Relaxed structures from a DFT study of one Mg atom on free-standing monolayer 1H-NbS2 with two S vacancies, one in each face and as close as they can be

They can include metastable forms and reference structures, such as a clean host or a free molecule. Learned potentials proposed many of the starting structures, and made any amorphous part.

A slab (MgNb16S30), relaxed in rev-vdW-DF2:
47
Lattice="13.3287 0 0 -6.6643 11.543 0 0 0 17" pbc="T T F"
S 10.021 0.035 6.574
S -1.646 2.889 6.567
S 0.021 5.771 6.64
S -5.009 8.695 6.58
S 1.69 8.677 6.635
S 5.021 8.689 6.599
S 6.659 0.041 6.681
S 3.243 0.06 6.658
S 1.651 2.818 6.665
S 4.983 2.903 6.677
S 8.322 2.91 6.677
S -3.331 5.792 6.664
S 3.344 5.778 6.67
S 6.657 5.788 6.658
S -1.672 8.691 6.66
Nb 11.628 1.027 8.076
Nb 6.691 9.638 8.069
Nb 1.601 0.943 8.225
Nb 4.985 0.984 8.229
Nb 8.387 0.968 8.214
Nb 0 3.838 8.209
Nb 10.033 3.834 8.199
Nb 3.319 3.865 8.233
Nb 6.651 3.874 8.238
Nb -1.627 6.736 8.211
Nb 1.663 6.76 8.216
Nb 5.005 6.767 8.213
Nb 8.319 6.761 8.193
Nb 0.043 9.624 8.212
Nb -3.359 9.668 8.199
Nb 3.352 9.667 8.178
S 8.27 8.757 9.731
S 3.238 0.024 9.782
S 6.673 0.035 9.767
S 10.076 0.021 9.802
S -1.622 2.819 9.758
S 1.621 2.826 9.785
S 4.979 2.898 9.795
S 8.345 2.91 9.767
S -3.335 5.792 9.752
S 0.018 5.768 9.788
S 3.347 5.794 9.782
S 6.672 5.814 9.78
S -1.679 8.696 9.759
S 1.71 8.692 9.775
S 5.043 8.755 9.776
Mg 5.821 11.083 10.433

A slab (MgNb16S30), relaxed in rev-vdW-DF2:
47
Lattice="13.3287 0 0 -6.6643 11.543 0 0 0 17" pbc="T T F"
S 6.658 0.024 6.235
S 3.344 5.758 6.238
S 9.983 5.766 6.235
S 3.271 0.037 6.269
S 10.067 0.064 6.307
S 1.662 2.821 6.27
S 11.659 2.816 6.279
S 4.983 2.881 6.3
S 8.345 2.885 6.285
S -0.01 5.761 6.271
S 6.667 5.785 6.289
S -1.682 8.66 6.268
S 1.652 8.657 6.318
S 5.087 8.691 6.31
S 8.269 8.696 6.282
Nb 1.617 0.935 7.803
Nb 5.039 0.943 7.838
Nb 8.268 0.964 7.834
Nb 11.74 0.98 7.836
Nb 0.003 3.814 7.819
Nb 3.33 3.888 7.838
Nb 6.68 3.852 7.844
Nb 9.979 3.897 7.843
Nb -1.705 6.72 7.823
Nb 1.692 6.668 7.819
Nb 4.963 6.685 7.831
Nb 8.374 6.694 7.843
Nb -3.358 9.649 7.82
Nb 3.366 9.642 7.771
Nb -0.053 9.685 7.822
Nb 6.719 9.684 7.84
S 3.241 0.038 9.376
S 6.654 0.012 9.442
S 10.055 0.045 9.406
S 1.646 2.796 9.374
S 11.68 2.811 9.394
S 4.974 2.877 9.382
S 8.342 2.881 9.399
S -3.331 5.773 9.442
S -0.004 5.753 9.375
S 3.331 5.762 9.435
S 6.661 5.786 9.394
S 1.634 8.645 9.379
S -1.687 8.67 9.381
S 5.063 8.69 9.407
S 8.275 8.715 9.394
Mg 3.302 9.606 10.765

A slab (MgNb16S30), relaxed in rev-vdW-DF2:
47
Lattice="13.3287 0 0 -6.6643 11.543 0 0 0 17" pbc="T T F"
S 1.663 2.841 6.596
S 11.66 2.841 6.573
S 0.008 5.732 6.632
S 1.693 8.63 6.645
S -3.356 11.524 6.579
S 3.353 11.516 6.566
S 4.994 2.875 6.662
S 8.32 2.872 6.678
S 9.973 5.748 6.683
S 3.347 5.75 6.673
S 6.656 5.766 6.676
S -1.686 8.635 6.661
S 5.066 8.697 6.666
S 8.251 8.696 6.66
S -0.001 11.523 6.668
Nb 1.684 0.924 8.071
Nb 11.602 0.953 8.074
Nb 4.98 0.948 8.195
Nb 8.377 0.93 8.201
Nb -0.013 3.8 8.178
Nb 3.315 3.813 8.214
Nb 6.652 3.84 8.239
Nb 10.035 3.787 8.216
Nb -1.63 6.684 8.214
Nb 1.65 6.709 8.217
Nb 4.994 6.728 8.233
Nb 8.317 6.724 8.23
Nb -3.371 9.613 8.202
Nb 0.027 9.573 8.213
Nb 3.357 9.618 8.21
Nb 6.664 9.677 8.226
S -3.432 11.537 9.736
S 1.617 2.791 9.78
S 11.7 2.8 9.801
S 4.981 2.85 9.78
S 8.331 2.853 9.769
S 0.006 5.706 9.779
S 3.335 5.74 9.781
S 9.984 5.739 9.767
S 6.658 5.773 9.798
S -1.693 8.638 9.762
S 1.695 8.634 9.786
S 5.043 8.718 9.785
S 8.278 8.718 9.783
S -0.003 11.527 9.752
S 3.428 11.531 9.76
Mg -0.013 0.949 10.434

A slab (MgNb16S30), relaxed in rev-vdW-DF2:
47
Lattice="13.3287 0 0 -6.6643 11.543 0 0 0 17" pbc="T T F"
S -0.937 3.049 6.11
S 1.891 2.715 7.045
S 0.047 5.939 7.076
S 3.423 5.759 7.242
S 8.401 8.479 7.193
S -1.61 8.625 7.241
S -3.234 11.452 7.16
S 5.057 2.857 7.315
S 1.747 8.721 7.27
S 5.013 8.718 7.283
S 6.779 0.047 7.369
S 6.689 5.689 7.363
S 10.267 0.23 7.547
Nb 10.661 2.556 7.493
S 10.063 5.377 7.547
S 8.289 2.871 7.676
Nb 0.103 3.855 8.274
Nb 1.807 0.812 8.648
Nb 6.827 9.418 8.723
Nb 3.319 3.819 8.777
Nb -1.654 6.745 8.801
Nb 1.731 6.734 8.75
Nb 5.036 6.717 8.849
Nb -3.29 9.544 8.79
Nb 4.976 0.919 8.855
Nb 8.317 6.675 8.918
Nb 0.046 9.61 8.853
Nb 3.315 9.624 8.927
Nb 6.506 3.83 9.035
Nb 8.25 0.833 9.152
S 11.648 2.845 9.676
Nb 9.5 3.997 9.676
Mg 12.096 0.365 9.855
S 1.448 2.726 10.107
S 0.023 5.589 10.155
S 3.308 5.736 10.35
S -3.445 11.49 10.348
S -1.634 8.625 10.385
S 1.667 8.566 10.409
S -5.001 8.66 10.412
S 5.093 8.769 10.395
S 4.804 2.814 10.472
S 6.633 5.801 10.519
S -0.148 11.436 10.525
S -3.233 6.017 10.67
S 3.214 11.399 10.722
S 8.011 2.693 10.89

A slab (MgNb16S30), relaxed in rev-vdW-DF2:
47
Lattice="13.3287 0 0 -6.6643 11.543 0 0 0 17" pbc="T T F"
S 1.706 3.188 6.652
S 11.664 2.871 6.787
S 4.832 2.594 6.935
S 8.309 2.849 6.942
S 6.696 5.716 6.932
S -3.315 5.757 6.912
S 3.429 5.802 6.932
S 0.036 5.858 6.856
S 5.04 8.632 6.864
S -4.893 8.687 6.875
S -1.597 8.72 6.92
S 1.703 8.678 6.914
S 3.295 11.523 6.863
S 6.635 0.006 7.064
S 0.426 0.145 7.802
Nb 2.585 1.313 7.805
Nb 11.545 0.981 8.335
Nb 0.01 3.886 8.297
Nb 10.014 3.808 8.444
Nb -1.635 6.734 8.447
Nb 6.654 9.408 8.435
Nb 8.373 0.958 8.544
Nb 6.652 3.805 8.503
Nb 3.459 3.944 8.495
Nb 5.079 6.724 8.508
Nb 8.345 6.728 8.464
Nb 1.715 6.765 8.475
Nb -3.255 9.525 8.462
Nb 3.39 9.609 8.475
Nb 0.108 9.594 8.553
Nb 5.19 1.03 8.788
S 1.698 2.742 9.74
S -3.425 11.532 9.906
S -1.529 2.799 9.952
S -3.292 5.744 10.001
S 0.047 5.704 9.971
S 6.738 5.748 10.043
S 3.465 11.526 10.04
S 8.39 2.898 10.055
S 3.37 5.802 10.074
S -1.641 8.635 10.063
S 1.762 8.63 10.087
S -4.966 8.719 10.066
S 5.05 8.685 10.078
S 5.059 2.982 10.207
S 0.141 11.454 10.214
Mg 0.879 0.508 10.348

A slab (MgNb16S30), relaxed in rev-vdW-DF2:
47
Lattice="13.3287 0 0 -6.6643 11.543 0 0 0 17" pbc="T T F"
Mg 0.11 1.2 6.506
S 1.671 3.131 6.811
S 8.311 8.329 6.762
S 4.999 8.681 6.83
S -4.787 11.08 6.777
S -1.625 8.686 6.948
S 11.692 2.812 7.003
S 10.014 5.645 6.984
S 6.622 5.656 6.992
S 0.005 5.81 6.966
S 3.374 5.844 6.955
S 1.648 8.721 6.99
S 9.975 0.045 7.05
S 8.252 2.826 7.138
S 6.541 0.077 7.387
S 4.723 2.474 7.362
Nb 2.708 1.282 8.182
Nb 6.706 9.677 8.151
Nb -3.414 9.562 8.299
Nb 0.027 3.916 8.544
Nb -1.68 6.705 8.517
Nb 8.342 6.657 8.497
Nb 1.656 6.792 8.533
Nb 5.025 6.779 8.516
Nb 3.385 9.615 8.526
Nb 9.99 3.793 8.62
Nb 3.329 4.117 8.615
Nb 11.446 0.967 8.741
Nb 6.573 3.85 8.657
Nb 0.058 9.579 8.668
Nb 8.405 0.967 8.763
Nb 5.325 1.129 9.411
S 1.71 2.756 9.933
S 5.201 8.825 9.943
S 8.25 8.769 9.862
S -1.772 8.667 10.035
S -3.302 11.454 10.031
S 0.012 5.796 10.1
S 9.997 5.768 10.112
S 6.675 5.85 10.115
S -1.577 2.88 10.18
S 8.323 2.934 10.229
S 3.36 5.944 10.165
S 1.76 8.636 10.152
S 3.408 11.47 10.318
S 4.988 3.192 10.479
S 0.246 11.325 10.494

A slab (MgNb16S30), relaxed in rev-vdW-DF2:
47
Lattice="13.3287 0 0 -6.6643 11.543 0 0 0 17" pbc="T T F"
S -1.06 2.613 6.367
S 1.862 2.851 6.94
S 3.066 11.428 6.926
S -0.028 5.831 7.023
S 8.397 8.513 7.018
S 5.03 8.708 7.008
S -3.309 11.506 6.987
S 6.613 0.019 7.115
S 5.093 2.884 7.117
S 3.418 5.772 7.063
S -1.661 8.601 7.096
S 1.625 8.624 7.054
S 6.737 5.694 7.192
S 8.72 2.862 7.451
S 10.023 5.568 7.46
Nb 10.875 1.724 7.89
Nb 0.094 3.815 8.337
Nb 1.721 0.882 8.45
Nb 6.803 9.513 8.468
Nb 3.35 3.855 8.617
Nb 1.732 6.717 8.601
Nb 5.022 6.75 8.642
Nb -3.331 9.613 8.619
Nb 3.31 9.611 8.566
Nb 4.951 0.972 8.666
Nb -1.659 6.776 8.744
Nb -0.012 9.587 8.665
Nb 8.103 0.843 8.804
Nb 6.653 3.772 8.783
Nb 8.299 6.747 8.78
Nb 9.653 4.002 9.5
S -1.607 2.869 9.9
S 1.553 2.764 10.037
S 3.174 0.008 10.145
S 10.075 0.065 10.054
S 0.046 5.649 10.104
S 5.083 8.853 10.13
Mg 12.535 0.27 10.209
S 3.356 5.776 10.189
S 1.694 8.638 10.177
S -5.05 8.776 10.216
S 4.906 2.869 10.256
S 6.619 5.779 10.286
S -1.672 8.701 10.257
S -0.154 11.468 10.325
S 8.066 2.731 10.633
S -3.309 6.062 10.563

A slab (MgNb16S30), relaxed in rev-vdW-DF2:
47
Lattice="13.3287 0 0 -6.6643 11.543 0 0 0 17" pbc="T T F"
S -3.833 10.892 6.118
S -1.597 8.592 7.139
Mg 0.597 0.443 7.152
S 8.012 8.571 7.191
S 1.836 2.717 7.269
S 0.005 5.69 7.346
S 9.957 5.69 7.34
S 4.852 8.68 7.34
S 9.893 0.032 7.402
Nb 3.619 1.123 7.381
S -1.538 2.729 7.413
S 3.323 5.735 7.438
S 1.609 8.658 7.36
S 8.296 2.888 7.468
S 6.626 5.763 7.45
S 6.306 0.154 7.553
S 5.064 3.013 7.675
Nb -3.42 9.52 8.38
Nb -1.712 6.723 8.826
Nb 1.62 6.729 8.936
Nb 8.337 6.756 8.912
Nb 6.454 9.531 8.884
Nb -0.051 9.646 8.873
Nb 11.467 0.889 9.006
Nb 8.29 1.016 9.046
Nb 0.073 3.83 8.982
Nb 9.988 3.821 8.969
Nb 4.981 6.784 8.989
Nb 3.226 9.638 8.966
Nb 3.277 3.984 9.143
Nb 6.763 3.953 9.132
S 3.073 0.194 9.507
Nb 5.258 1.277 9.589
S -1.863 8.769 10.241
S -4.996 8.877 10.267
S -1.6 2.798 10.516
S 1.629 2.874 10.517
S -3.318 5.801 10.455
S -0.092 5.79 10.461
S 1.552 8.656 10.489
S 4.954 8.739 10.549
S 9.941 0.007 10.607
S 8.411 2.911 10.631
S 3.287 5.901 10.595
S 6.705 5.951 10.576
S 0.079 11.391 10.712
S 5.021 3.213 10.882
